Relaxed structures from a DFT study of these cases:
- the reaction O-H* + HfCp2Me2 → O-Hf(C5H5)2Me* + CH4 (HfCp2Me2 = bis(cyclopentadienyl)dimethylhafnium) at a full inhibitor layer of bis(dimethylamino)dimethylsilane (bound by SiMe2(NMe2)2 + H* → SiC4H12N* + C2H7N; 2.1 per nm²), less one molecule per cell, on amorphous SiO2 with 4.1 OH per nm²
- bis(cyclopentadienyl)dimethylhafnium adsorbed on a full inhibitor layer of bis(dimethylamino)dimethylsilane (bound by SiMe2(NMe2)2 + H* → SiC4H12N* + C2H7N; 2.1 per nm²), less one molecule per cell, on amorphous SiO2 with 4.1 OH per nm²
- the reaction O-[C4H12NSi]* + HfCp2Me2 → O-Hf(C5H5)2Me* + [C4H12NSi]Me (HfCp2Me2 = bis(cyclopentadienyl)dimethylhafnium) at a full inhibitor layer of bis(dimethylamino)dimethylsilane (bound by SiMe2(NMe2)2 + H* → SiC4H12N* + C2H7N; 2.1 per nm²), less one molecule per cell, on amorphous SiO2 with 4.1 OH per nm²
- the reaction O-[C4H12NSi]* + HfCp2Me2 → O-Hf(C5H5)2Me* + [C4H12NSi]Me (HfCp2Me2 = bis(cyclopentadienyl)dimethylhafnium) at a full inhibitor layer of bis(dimethylamino)dimethylsilane (bound by SiMe2(NMe2)2 + H* → SiC4H12N* + C2H7N; 2.1 per nm²) on amorphous SiO2 with 4.1 OH per nm²
- the reaction O-H* + HfCp2Me2 → O-Hf(C5H5)2Me* + CH4 (HfCp2Me2 = bis(cyclopentadienyl)dimethylhafnium) at a full inhibitor layer of bis(dimethylamino)dimethylsilane (bound by SiMe2(NMe2)2 + H* → SiC4H12N* + C2H7N; 2.1 per nm²) on amorphous SiO2 with 4.1 OH per nm²
- bis(cyclopentadienyl)dimethylhafnium adsorbed on a full inhibitor layer of bis(dimethylamino)dimethylsilane (bound by SiMe2(NMe2)2 + H* → SiC4H12N* + C2H7N; 2.1 per nm²) on amorphous SiO2 with 4.1 OH per nm²

They can include metastable forms and reference structures, such as a clean host or a free molecule. Learned potentials proposed many of the starting structures, and made any amorphous part.

A slab (C24H61HfN3O60Si32), relaxed in r2SCAN+rVV10 with the first 34 atoms held:
181
Lattice="12.0481 0 0 -0.1842 12.0409 0 0 0 30" pbc="T T F"
H 6.495 8.504 6
H 1.397 2.37 6.221
H 5.891 4.253 6.189
H 11.44 11.547 6.236
O 0.269 11.591 6.618
O 0.771 2.226 6.933
O 8.161 3.645 7.092
H 10.633 4.226 7.212
Si 6.606 3.958 7.436
Si 6.571 8.685 7.449
Si 0.771 0.764 7.654
O 7.192 10.182 7.744
H 2.94 4.14 7.884
Si 9.444 3.98 8.027
O 5.941 2.668 8.148
O 7.549 7.546 8.092
O 5.076 8.57 8.086
O 2.237 0.405 8.21
O 6.488 5.182 8.481
O 9.145 0.083 8.704
O 11.695 0.874 8.784
O 9.067 5.368 8.81
O 3.884 10.753 8.875
O 9.703 2.679 8.951
Si 7.654 6.183 8.968
Si 7.948 10.878 9.001
Si 3.326 0.06 9.346
Si 10.2 1.178 9.301
Si 4.285 9.267 9.312
O 8.806 9.659 9.647
O 2.968 8.441 9.835
O 6.863 11.426 10.101
O 5.329 9.28 10.562
O 2.308 11.819 10.685
Si 3.009 4.297 9.337
O 3.008 5.893 9.475
O 4.472 1.163 9.66
Si 5.365 2.514 9.667
O 4.38 3.743 9.99
O 1.798 3.61 10.173
O 7.304 6.469 10.512
Si 2.848 7.026 10.583
O 6.539 2.617 10.795
O 10.356 1.096 10.903
Si 9.192 9.476 11.213
O 1.413 6.807 11.304
O 10.672 10.031 11.447
O 11.734 3.252 11.592
O 4.137 7.039 11.582
Si 1.298 3.322 11.691
O 9.021 7.965 11.731
Si 7.101 11.488 11.704
O 9.05 3.156 11.807
Si 4.987 8.395 11.917
O 7.99 0.844 12.011
Si 10.459 2.334 11.957
Si 7.616 2.412 11.995
Si 7.688 7.066 11.955
Si 2.009 0.305 12.131
O 8.145 10.331 12.111
O 1.993 1.939 12.227
O 0.31 11.861 12.327
O 6.419 7.939 12.523
O 1.668 4.592 12.667
Si 11.444 10.611 12.74
O 5.854 11.363 12.731
Si 1.136 6.136 12.762
O 4.012 9.258 12.872
O 8.028 5.905 12.999
H 5.047 5.535 13.247
O 0.34 9.383 13.199
O 11.658 6.192 13.316
O 2.741 11.617 13.257
O 10.739 1.769 13.439
O 7.066 2.693 13.49
O 1.904 7.171 13.774
O 10.369 11.178 13.831
H 5.192 3.915 13.916
Si 3.36 10.28 13.947
C 4.849 4.926 14.13
H 3.763 4.903 14.255
Si 1.123 8.516 14.32
H 7.861 10.177 14.294
Si 5.926 11.306 14.383
Si 10.278 0.626 14.48
Si 8.494 5.753 14.55
O 8.713 0.904 14.772
O 9.183 4.313 14.773
Si 7.379 1.829 14.858
Si 11.238 6.584 14.867
O 9.647 6.866 14.878
O 2.28 9.495 14.871
O 7.107 10.32 14.877
O 4.534 10.726 14.95
O 6.176 0.752 14.998
O -0.027 7.966 15.315
H 8.746 3.787 15.472
O 7.219 6.008 15.498
Si 5.615 5.666 15.641
H 5.184 8.074 15.638
O 11.737 5.434 15.849
H 3.684 7.17 15.84
O 11.093 0.709 15.863
O 7.468 2.789 16.133
H 4.067 3.231 16.056
C 4.734 7.211 16.137
H 1.687 0.794 16.246
H 10.166 9.57 16.295
H 1.597 3.365 16.354
H 6.681 3.432 16.427
H 2.62 11.49 16.514
H 0.084 2.615 16.809
H 8.878 10.68 16.77
N 5.596 4.419 16.9
C 1.756 12.021 16.926
C 4.353 3.649 17.022
C 9.87 10.309 17.042
C 0.845 3.318 17.146
N 0.639 11.107 17.072
H 4.785 7.404 17.209
H 6.643 9.945 17.194
Si 11.078 11.719 17.156
H 2.279 6.209 17.345
H 3.53 4.267 17.398
Si 0.139 5.01 17.384
H 1.813 9.409 17.446
H 5.144 0.422 17.594
H 10.045 3.255 17.576
H 8.936 4.63 17.588
H 4.503 2.826 17.722
H 4.05 10.229 17.839
H 2.256 0.423 17.887
H 7.793 0.507 17.897
C 0.98 9.962 17.895
H 1.321 2.92 18.045
C 1.407 6.219 18.003
H 1.035 7.243 18.014
H 0.13 9.283 17.967
H 9.768 9.802 18.005
H 6.907 5.528 18.129
C 6.159 9.548 18.073
C 9.723 4.119 18.159
C 6.05 4.862 18.228
N 10.838 5.005 18.445
C 4.788 9.692 18.413
C 5.662 0.696 18.5
H 9.705 6.806 18.504
C 7.066 0.737 18.661
C 10.928 0.66 18.702
H 9.924 1.088 18.697
H 11.633 1.48 18.842
H 6.346 3.993 18.824
H 5.257 5.4 18.761
H 1.285 10.246 18.917
H 1.747 5.967 19.011
H 9.268 3.749 19.086
C 10.396 6.209 19.124
H 7.806 8.46 19.096
C 6.764 8.738 19.059
H 11.243 6.839 19.395
H 11 0.004 19.575
C 4.556 8.975 19.608
C 5.071 1.062 19.73
H 4.013 1.097 19.943
C 7.343 1.157 19.986
H 9.865 5.95 20.047
C 5.78 8.396 20.013
H 3.619 8.912 20.139
Hf 6.083 10.921 20.129
H 8.322 1.277 20.421
H 8.912 10.613 20.377
C 6.111 1.353 20.646
H 5.944 7.829 20.917
C 8.079 10.551 21.087
H 8.122 9.556 21.543
H 5.981 1.647 21.675
H 3.786 11.083 21.839
H 8.279 11.286 21.874
C 4.84 10.825 21.993
H 4.86 9.828 22.443
H 5.227 11.531 22.736

A slab (C24H61HfN3O60Si32), relaxed in r2SCAN+rVV10 with the first 34 atoms held:
181
Lattice="12.0481 0 0 -0.1842 12.0409 0 0 0 30" pbc="T T F"
H 6.495 8.504 6
H 1.397 2.37 6.221
H 5.891 4.253 6.189
H 11.44 11.547 6.236
O 0.269 11.591 6.618
O 0.771 2.226 6.933
O 8.161 3.645 7.092
H 10.633 4.226 7.212
Si 6.606 3.958 7.436
Si 6.571 8.685 7.449
Si 0.771 0.764 7.654
O 7.192 10.182 7.744
H 2.94 4.14 7.884
Si 9.444 3.98 8.027
O 5.941 2.668 8.148
O 7.549 7.546 8.092
O 5.076 8.57 8.086
O 2.237 0.405 8.21
O 6.488 5.182 8.481
O 9.145 0.083 8.704
O 11.695 0.874 8.784
O 9.067 5.368 8.81
O 3.884 10.753 8.875
O 9.703 2.679 8.951
Si 7.654 6.183 8.968
Si 7.948 10.878 9.001
Si 3.326 0.06 9.346
Si 10.2 1.178 9.301
Si 4.285 9.267 9.312
O 8.806 9.659 9.647
O 2.968 8.441 9.835
O 6.863 11.426 10.101
O 5.329 9.28 10.562
O 2.308 11.819 10.685
Si 3.006 4.296 9.335
O 3.006 5.892 9.472
O 4.472 1.163 9.661
Si 5.362 2.516 9.665
O 4.376 3.744 9.99
O 1.795 3.606 10.167
O 7.308 6.468 10.514
Si 2.848 7.025 10.58
O 6.535 2.629 10.793
O 10.352 1.097 10.904
Si 9.197 9.478 11.212
O 1.411 6.805 11.299
O 10.68 10.029 11.441
O 11.735 3.253 11.591
O 4.138 7.036 11.58
Si 1.3 3.32 11.688
O 9.023 7.969 11.732
Si 7.103 11.487 11.707
O 9.047 3.163 11.797
Si 4.989 8.393 11.916
O 7.971 0.855 12.013
Si 10.455 2.341 11.952
Si 7.61 2.425 11.991
Si 7.692 7.067 11.957
Si 2.012 0.305 12.131
O 8.16 10.342 12.11
O 1.995 1.939 12.227
O 0.313 11.864 12.332
O 6.42 7.937 12.523
O 1.677 4.589 12.66
Si 11.44 10.616 12.738
O 5.866 11.339 12.744
Si 1.142 6.132 12.757
O 4.011 9.252 12.873
O 8.037 5.907 13.002
O 0.326 9.387 13.216
H 5.013 5.532 13.281
O 11.666 6.177 13.318
O 2.746 11.613 13.251
O 10.726 1.782 13.438
O 7.065 2.724 13.487
O 1.91 7.173 13.762
O 10.357 11.192 13.816
Si 3.36 10.277 13.946
H 5.141 3.916 13.964
C 4.817 4.935 14.173
H 3.734 4.929 14.316
Si 1.127 8.511 14.318
H 7.899 10.245 14.436
Si 5.923 11.313 14.397
Si 10.255 0.637 14.469
Si 8.503 5.748 14.552
O 8.687 0.903 14.752
Si 7.361 1.842 14.846
O 9.196 4.309 14.774
Si 11.252 6.565 14.87
O 9.661 6.854 14.887
O 2.278 9.494 14.87
O 7.09 10.339 14.949
O 6.148 0.779 14.965
O 4.531 10.721 14.952
O -0.011 7.946 15.318
H 8.771 3.779 15.476
O 7.227 5.998 15.499
H 5.187 8.078 15.517
Si 5.619 5.677 15.663
O 11.051 0.718 15.861
H 1.524 0.909 15.88
O 11.76 5.413 15.851
H 3.722 7.224 16.007
H 10.279 9.644 15.961
O 7.475 2.784 16.136
H 4.143 3.191 16.089
C 4.804 7.267 16.143
H 2.621 11.784 16.247
H 6.73 3.445 16.439
C 1.92 0.246 16.649
H 1.552 3.346 16.795
N 5.604 4.457 16.942
C 10.074 10.167 16.894
H 9.01 10.425 16.917
H 12.004 2.682 17.049
N 0.741 11.302 17.035
C 4.448 3.563 17.068
Si 11.115 11.693 17.108
H 5.017 7.532 17.179
H 2.258 0.865 17.494
C 0.681 3.387 17.454
H 3.594 4.068 17.536
Si 0.025 5.115 17.453
H 2.244 6.156 17.523
H 2.098 9.766 17.487
H 7.314 0.059 17.585
H 8.802 4.599 17.633
H 6.659 9.51 17.634
H 4.714 2.703 17.689
H 10.248 9.453 17.703
H 4.547 11.381 17.658
H 1.012 7.373 17.801
H 9.981 3.317 17.929
C 1.296 6.346 18.033
C 1.277 10.322 17.958
H 9.424 6.959 18.106
H 6.822 5.679 18.164
H 0.509 9.601 18.244
C 6.59 0.375 18.322
C 9.602 4.266 18.308
C 6.018 4.948 18.264
H 0.991 3.05 18.445
N 10.661 5.252 18.415
C 5.039 12.038 18.359
C 10.766 0.48 18.69
H 9.703 0.735 18.651
C 6.591 9.225 18.675
H 5.182 5.427 18.79
C 10.144 6.544 18.83
H 11.324 1.39 18.913
H 6.377 4.114 18.874
H 4.413 8.816 18.945
H 1.669 10.78 18.881
H 10.956 7.263 18.955
H 1.471 6.266 19.108
H 9.146 4.082 19.29
C 6.829 1.257 19.399
C 5.408 8.855 19.364
H 8.683 9.449 19.393
C 4.628 0.639 19.468
H 10.719 11.835 19.532
C 7.657 9.185 19.599
H 7.776 1.707 19.653
H 3.603 0.534 19.789
H 9.623 6.457 19.791
C 5.621 1.41 20.114
Hf 6.109 11.021 20.368
C 5.758 8.548 20.702
C 7.143 8.761 20.849
H 5.488 1.984 21.018
H 8.773 11.732 21.15
H 5.078 8.236 21.477
H 3.594 10.53 21.643
C 7.81 11.678 21.669
H 7.713 8.641 21.757
C 4.548 10.955 21.976
H 7.806 0.629 22.091
H 4.332 11.952 22.371
H 7.941 10.983 22.506
H 4.892 10.336 22.812

A slab (C24H61HfN3O60Si32), relaxed in r2SCAN+rVV10 with the first 34 atoms held:
181
Lattice="12.0481 0 0 -0.1842 12.0409 0 0 0 30" pbc="T T F"
H 6.495 8.504 6
H 1.397 2.37 6.221
H 5.891 4.253 6.189
H 11.44 11.547 6.236
O 0.269 11.591 6.618
O 0.771 2.226 6.933
O 8.161 3.645 7.092
H 10.633 4.226 7.212
Si 6.606 3.958 7.436
Si 6.571 8.685 7.449
Si 0.771 0.764 7.654
O 7.192 10.182 7.744
H 2.94 4.14 7.884
Si 9.444 3.98 8.027
O 5.941 2.668 8.148
O 7.549 7.546 8.092
O 5.076 8.57 8.086
O 2.237 0.405 8.21
O 6.488 5.182 8.481
O 9.145 0.083 8.704
O 11.695 0.874 8.784
O 9.067 5.368 8.81
O 3.884 10.753 8.875
O 9.703 2.679 8.951
Si 7.654 6.183 8.968
Si 7.948 10.878 9.001
Si 3.326 0.06 9.346
Si 10.2 1.178 9.301
Si 4.285 9.267 9.312
O 8.806 9.659 9.647
O 2.968 8.441 9.835
O 6.863 11.426 10.101
O 5.329 9.28 10.562
O 2.308 11.819 10.685
Si 3.007 4.295 9.336
O 3.002 5.892 9.475
O 4.472 1.162 9.661
Si 5.364 2.514 9.666
O 4.38 3.744 9.988
O 1.797 3.605 10.17
O 7.305 6.468 10.513
Si 2.846 7.026 10.583
O 6.537 2.617 10.797
O 10.355 1.096 10.903
Si 9.191 9.476 11.213
O 1.411 6.81 11.305
O 10.672 10.03 11.449
O 11.733 3.255 11.591
O 4.136 7.037 11.581
Si 1.297 3.321 11.69
O 9.021 7.966 11.732
Si 7.099 11.487 11.704
O 9.048 3.157 11.805
Si 4.987 8.393 11.917
O 7.987 0.844 12.014
Si 10.458 2.336 11.954
Si 7.614 2.412 11.996
Si 7.689 7.064 11.956
Si 2.008 0.304 12.131
O 8.145 10.331 12.111
O 1.99 1.939 12.23
O 0.309 11.86 12.33
O 6.419 7.936 12.523
O 1.67 4.592 12.663
Si 11.44 10.611 12.743
O 5.853 11.36 12.731
Si 1.136 6.136 12.761
O 4.011 9.255 12.872
O 8.034 5.901 12.997
H 5.092 5.51 13.218
O 0.335 9.385 13.209
O 11.659 6.192 13.316
O 2.74 11.614 13.256
O 10.737 1.771 13.436
O 7.066 2.693 13.493
O 1.902 7.169 13.777
O 10.364 11.181 13.831
H 5.17 3.898 13.917
Si 3.358 10.277 13.948
C 4.857 4.923 14.108
H 3.769 4.937 14.212
Si 1.122 8.514 14.324
H 7.86 10.178 14.291
Si 5.925 11.303 14.383
Si 10.276 0.631 14.479
Si 8.499 5.743 14.547
O 8.712 0.909 14.777
O 9.185 4.3 14.767
Si 7.375 1.829 14.861
Si 11.242 6.576 14.87
O 9.65 6.856 14.881
O 2.277 9.496 14.876
O 7.108 10.319 14.877
O 4.532 10.724 14.949
O 6.174 0.75 14.996
O -0.025 7.958 15.321
H 8.753 3.783 15.475
O 7.224 5.991 15.496
Si 5.616 5.663 15.622
H 5.191 8.07 15.581
O 11.745 5.423 15.846
H 3.692 7.178 15.84
O 11.097 0.716 15.857
H 4.04 3.24 16.027
O 7.457 2.786 16.14
C 4.75 7.218 16.106
H 1.654 0.814 16.156
H 10.239 9.551 16.291
H 6.67 3.419 16.427
H 1.57 3.349 16.458
H 2.615 11.547 16.481
H 8.917 10.645 16.704
C 1.936 0.049 16.879
H 0.043 2.635 16.914
N 5.565 4.424 16.886
C 4.305 3.679 16.99
C 9.904 10.293 17.018
N 0.653 11.171 17.107
C 0.806 3.342 17.239
H 4.832 7.429 17.172
Si 11.074 11.733 17.157
H 3.483 4.32 17.327
H 6.785 9.94 17.302
Si 0.11 5.046 17.406
H 2.247 6.253 17.359
H 1.837 9.485 17.516
H 5.003 0.458 17.599
H 10 3.326 17.569
H 8.889 4.699 17.575
H 4.419 2.871 17.715
H 4.139 10.167 17.651
H 2.267 0.555 17.803
H 7.659 0.427 17.883
C 1.369 6.274 18.009
H 0.988 7.296 17.987
H 9.772 9.793 17.982
C 1.034 10.073 17.975
C 9.675 4.19 18.15
H 6.865 5.528 18.132
H 0.185 9.406 18.139
C 6.222 9.545 18.133
H 1.261 2.971 18.159
C 6 4.87 18.22
C 4.82 9.664 18.319
N 10.787 5.078 18.437
C 5.541 0.726 18.496
H 9.64 6.868 18.513
C 6.949 0.706 18.648
H 9.83 1.092 18.616
C 10.833 0.663 18.689
H 5.203 5.42 18.737
H 6.276 4.003 18.826
H 11.527 1.481 18.883
H 1.7 6.052 19.026
H 1.395 10.417 18.96
H 9.216 3.819 19.076
C 10.349 6.28 19.121
C 6.734 8.768 19.195
H 11.196 6.919 19.37
H 7.772 8.519 19.356
C 4.473 8.954 19.491
H 10.844 0.001 19.56
C 4.978 1.156 19.719
H 3.924 1.25 19.938
H 3.483 8.871 19.912
C 7.253 1.143 19.959
C 5.657 8.413 20.039
H 9.839 6.021 20.057
Hf 5.877 10.957 20.138
H 8.24 1.224 20.388
C 6.037 1.414 20.621
H 8.633 10.662 20.842
H 5.733 7.861 20.964
C 7.694 10.627 21.407
H 3.321 11.047 21.421
H 5.931 1.729 21.648
C 4.35 10.905 21.775
H 7.661 9.653 21.906
H 7.766 11.397 22.183
H 4.371 9.944 22.301
H 4.54 11.693 22.51

A slab (C12H45N3O60Si32), relaxed in r2SCAN+rVV10 with the first 34 atoms held:
152
Lattice="12.0481 0 0 -0.1842 12.0409 0 0 0 27.5" pbc="T T F"
H 6.495 8.504 6
H 1.397 2.37 6.221
H 5.891 4.253 6.189
H 11.44 11.547 6.235
O 0.269 11.591 6.618
O 0.771 2.226 6.933
O 8.161 3.645 7.092
H 10.633 4.226 7.212
Si 6.606 3.958 7.436
Si 6.571 8.685 7.449
Si 0.771 0.764 7.654
O 7.192 10.182 7.743
H 2.94 4.14 7.884
Si 9.444 3.98 8.027
O 5.941 2.668 8.148
O 7.549 7.546 8.092
O 5.076 8.57 8.086
O 2.237 0.405 8.21
O 6.488 5.182 8.481
O 9.145 0.083 8.704
O 11.695 0.874 8.784
O 9.067 5.368 8.81
O 3.884 10.753 8.875
O 9.703 2.679 8.951
Si 7.654 6.183 8.968
Si 7.948 10.878 9
Si 3.326 0.06 9.347
Si 10.2 1.178 9.301
Si 4.285 9.267 9.312
O 8.806 9.659 9.647
O 2.968 8.441 9.835
O 6.863 11.426 10.101
O 5.329 9.28 10.562
O 2.308 11.819 10.685
Si 3.006 4.294 9.335
O 3.011 5.89 9.467
O 4.473 1.162 9.661
Si 5.364 2.515 9.667
O 4.376 3.741 9.991
O 1.794 3.607 10.169
O 7.308 6.464 10.517
Si 2.853 7.023 10.575
O 6.535 2.627 10.797
O 10.348 1.097 10.904
Si 9.192 9.473 11.213
O 1.418 6.803 11.294
O 10.678 10.014 11.443
O 11.73 3.253 11.592
O 4.142 7.034 11.575
Si 1.296 3.317 11.688
O 9.014 7.965 11.738
Si 7.098 11.487 11.706
O 9.045 3.157 11.816
Si 4.984 8.395 11.915
O 7.97 0.852 12.018
Si 10.455 2.334 11.958
Si 7.605 2.421 12.002
Si 7.682 7.065 11.961
Si 2.006 0.3 12.131
O 8.154 10.34 12.108
O 1.986 1.934 12.228
O 0.309 11.85 12.324
O 6.414 7.941 12.525
O 1.676 4.585 12.661
Si 1.146 6.13 12.749
Si 11.443 10.599 12.737
O 5.854 11.348 12.735
O 4.001 9.25 12.868
O 8.01 5.91 13.019
O 0.335 9.374 13.209
O 11.664 6.19 13.29
O 2.737 11.61 13.255
O 10.746 1.763 13.436
O 7.047 2.713 13.498
H 4.899 5.758 13.462
O 1.912 7.162 13.765
O 10.361 11.171 13.818
Si 3.357 10.275 13.948
H 5.133 4.104 14.011
C 4.776 5.09 14.315
Si 1.13 8.503 14.319
H 7.869 10.19 14.323
Si 5.924 11.298 14.39
Si 10.27 0.618 14.467
H 3.703 5.025 14.51
Si 8.512 5.732 14.554
O 8.704 0.905 14.745
O 9.205 4.287 14.738
Si 7.371 1.824 14.848
Si 11.26 6.558 14.849
O 9.67 6.838 14.882
O 2.281 9.484 14.874
O 7.099 10.311 14.889
O 4.53 10.718 14.946
O 6.168 0.754 14.984
O -0.012 7.936 15.317
H 8.816 3.763 15.462
O 7.275 5.969 15.553
O 11.778 5.386 15.799
Si 5.665 5.738 15.797
H 5.427 8.164 15.772
O 11.071 0.688 15.857
H 1.639 0.73 16.113
O 7.493 2.761 16.148
H 4.144 3.258 16.137
H 10.17 9.545 16.189
H 3.914 7.429 16.299
H 1.64 3.268 16.442
H 6.767 3.43 16.435
C 5 7.366 16.386
H 2.599 11.492 16.549
H 0.073 2.594 16.826
H 8.857 10.588 16.75
C 1.898 0 16.88
N 5.642 4.456 17.014
C 9.869 10.24 16.974
C 4.488 3.563 17.125
N 0.613 11.116 17.089
Si 11.034 11.678 17.136
C 0.839 3.28 17.186
H 2.401 6.046 17.218
Si 0.198 5.005 17.339
H 5.273 7.58 17.422
H 1.852 9.489 17.533
H 9.004 4.713 17.602
H 4.775 2.658 17.671
H 10.081 3.313 17.691
H 3.653 4.03 17.66
H 2.177 0.548 17.794
H 1.231 7.229 17.774
C 1.533 6.186 17.867
H 9.81 9.681 17.912
H 0.169 9.302 18.043
C 0.99 10.016 17.956
H 1.242 2.895 18.124
C 9.782 4.226 18.207
H 6.957 5.545 18.249
C 6.136 4.833 18.341
N 10.92 5.1 18.425
H 9.812 6.917 18.401
H 9.743 0.933 18.642
C 10.779 0.588 18.678
H 11.417 1.458 18.839
H 6.509 3.95 18.868
H 5.345 5.289 18.95
H 1.853 6.008 18.897
C 10.52 6.355 19.032
H 1.27 10.346 18.97
H 9.325 3.936 19.162
H 11.386 6.99 19.219
H 10.693 11.978 19.552
H 10.028 6.171 19.995

A slab (C12H45N3O60Si32), relaxed in r2SCAN+rVV10 with the first 34 atoms held:
152
Lattice="12.0481 0 0 -0.1842 12.0409 0 0 0 27.5" pbc="T T F"
H 6.495 8.504 6
H 1.397 2.37 6.221
H 5.891 4.253 6.189
H 11.44 11.547 6.235
O 0.269 11.591 6.618
O 0.771 2.226 6.933
O 8.161 3.645 7.092
H 10.633 4.226 7.212
Si 6.606 3.958 7.436
Si 6.571 8.685 7.449
Si 0.771 0.764 7.654
O 7.192 10.182 7.743
H 2.94 4.14 7.884
Si 9.444 3.98 8.027
O 5.941 2.668 8.148
O 7.549 7.546 8.092
O 5.076 8.57 8.086
O 2.237 0.405 8.21
O 6.488 5.182 8.481
O 9.145 0.083 8.704
O 11.695 0.874 8.784
O 9.067 5.368 8.81
O 3.884 10.753 8.875
O 9.703 2.679 8.951
Si 7.654 6.183 8.968
Si 7.948 10.878 9
Si 3.326 0.06 9.347
Si 10.2 1.178 9.301
Si 4.285 9.267 9.312
O 8.806 9.659 9.647
O 2.968 8.441 9.835
O 6.863 11.426 10.101
O 5.329 9.28 10.562
O 2.308 11.819 10.685
Si 3.018 4.303 9.336
O 3.019 5.897 9.481
O 4.475 1.163 9.663
Si 5.368 2.514 9.667
O 4.387 3.745 9.991
O 1.808 3.614 10.169
O 7.317 6.459 10.522
Si 2.85 7.029 10.592
O 6.553 2.631 10.789
O 10.336 1.07 10.9
Si 9.195 9.473 11.215
O 1.41 6.808 11.303
O 11.735 3.24 11.547
O 10.678 10.015 11.456
O 4.131 7.042 11.602
Si 1.302 3.323 11.683
O 9.012 7.965 11.743
Si 7.098 11.483 11.706
Si 10.489 2.301 11.937
O 9.07 3.146 11.862
Si 4.968 8.412 11.922
O 7.973 0.85 12.018
Si 7.602 2.411 12.007
Si 7.66 7.091 11.965
Si 2.005 0.304 12.132
O 8.163 10.347 12.108
O 1.985 1.939 12.223
O 0.303 11.861 12.309
O 6.413 7.992 12.506
O 1.643 4.591 12.666
Si 11.446 10.61 12.746
O 5.859 11.352 12.735
Si 1.12 6.141 12.761
O 3.979 9.282 12.851
O 7.929 5.964 13.069
O 0.346 9.393 13.218
O 11.633 6.208 13.299
O 2.721 11.622 13.271
O 10.782 1.775 13.422
O 7.08 2.742 13.502
H 9.327 3.896 13.567
O 1.887 7.165 13.78
O 10.377 11.191 13.836
Si 3.355 10.288 13.959
Si 1.121 8.514 14.336
H 7.92 10.258 14.349
Si 5.942 11.308 14.392
Si 10.309 0.646 14.482
O 9.321 4.243 14.47
Si 8.534 5.661 14.544
H 4.777 6.831 14.623
O 8.746 0.939 14.75
Si 7.403 1.856 14.864
Si 11.242 6.566 14.871
O 2.286 9.485 14.885
O 7.119 10.31 14.882
O 4.543 10.732 14.941
O 6.223 0.758 14.981
O 9.637 6.794 14.952
H 5.841 8.149 15.136
O -0.045 7.958 15.317
C 5.198 7.343 15.493
O 7.38 5.538 15.651
O 11.155 0.762 15.836
O 11.774 5.398 15.809
H 4.373 7.799 16.046
H 1.996 3.539 16.055
H 7.511 3.713 16.076
H 4.642 4.233 16.13
H 1.825 0.697 16.161
O 7.385 2.758 16.185
H 10.086 9.715 16.414
H 0.544 2.638 16.479
Si 6.106 6.143 16.57
H 2.682 11.387 16.63
C 1.261 3.374 16.849
H 7.492 8.512 16.857
H 8.87 10.898 16.915
C 1.819 11.986 16.931
C 5.046 4.694 17.035
H 2.33 6.452 17.022
H 10.103 3.517 17.117
N 0.655 11.128 17.086
C 9.856 10.487 17.152
Si 11.134 11.833 17.178
Si 0.403 4.96 17.254
H 1.787 9.426 17.532
H 5.588 3.916 17.573
H 4.203 5.017 17.648
H 1.782 2.949 17.708
H 9.203 4.937 17.669
C 1.6 6.267 17.816
C 7.595 8.046 17.839
H 2.278 0.468 17.861
C 0.941 9.988 17.94
C 9.943 4.178 17.97
N 6.717 6.9 17.972
H 1.102 7.212 18.031
H 8.652 7.767 17.965
H 0.082 9.317 17.979
H 9.773 10.006 18.129
N 11.189 4.789 18.402
H 11.677 1.783 18.642
H 7.359 8.808 18.592
C 11.061 0.882 18.662
H 10.016 1.198 18.728
H 2.153 5.963 18.708
H 9.499 3.584 18.777
H 1.204 10.276 18.971
C 6.776 6.296 19.286
H 6.102 5.443 19.351
H 10.332 6.483 19.359
H 7.789 5.95 19.538
H 11.297 0.332 19.577
C 11.019 5.643 19.557
H -0.076 6.058 19.881
H 6.477 7.022 20.053
H 10.6 5.073 20.395
